Relaxed point defects in HfVN2 (P63/mmc)

Each is one defect in a periodic cell, named by the atoms that it adds and removes. Nearby atoms may have rearranged, and its site needn't be the most stable one. Unless it was free, the lattice is the bulk crystal's, which may come from another functional.

One N vacancy (Hf16N31V16, net moment 0.8 μB), relaxed in r2SCAN:
63
Lattice="-6.2048 5.403 0 -6.2048 -5.403 0 -12.4096 0 10.2288" pbc="T T T"
Hf -7.752 -2.723 0.032
Hf -12.393 0.008 0.013
Hf -9.295 -0.007 0.031
Hf -6.193 -0.013 0
Hf -3.081 0.006 0.004
Hf -7.757 2.7 0.013
Hf -4.657 2.707 0.001
N -10.885 -0.899 1.249
N -4.668 -0.917 1.247
N -9.303 -3.601 1.255
N -7.759 -0.915 1.259
N -9.277 1.807 1.268
N -6.174 1.791 1.251
N -7.764 4.479 1.269
V -12.483 -1.825 2.567
V -9.394 -1.8 2.562
V -6.248 -1.73 2.592
V -14.064 0.747 2.589
V -10.694 0.895 2.573
V -7.666 0.893 2.57
V -4.572 0.863 2.562
V -9.368 3.641 2.556
N -12.418 1.81 3.717
N -12.391 -3.599 3.873
N -9.317 -3.605 3.865
N -13.986 -0.934 3.866
N -10.869 -0.899 3.858
N -7.78 -0.883 3.867
N -9.27 1.827 3.869
N -10.866 4.51 3.866
Hf -13.973 -2.692 5.134
Hf -10.87 -2.693 5.121
Hf -18.611 0.005 5.12
Hf -15.509 0.003 5.145
Hf -12.404 0.02 5.057
Hf -9.299 0.003 5.118
Hf -13.968 2.701 5.064
Hf -10.877 2.697 5.069
N -12.387 -1.77 6.346
N -13.971 0.912 6.325
N -10.889 0.916 6.332
N -15.489 3.606 6.344
N -12.398 3.598 6.331
N -13.979 -4.501 6.358
N -15.519 -1.805 6.35
N -17.086 0.905 6.359
V -15.604 -3.589 7.693
V -20.08 -0.901 7.689
V -16.983 -0.894 7.685
V -13.853 -0.877 7.697
V -10.783 -0.879 7.676
V -18.703 1.811 7.676
V -15.588 1.817 7.692
V -12.508 1.812 7.667
N -17.065 -4.515 8.988
N -18.597 -1.802 8.981
N -15.492 -1.807 8.985
N -20.183 0.891 8.997
N -17.074 0.895 8.994
N -13.998 0.892 8.961
N -18.599 3.609 8.989
N -15.475 3.6 9.001
Hf -17.054 -2.698 10.205
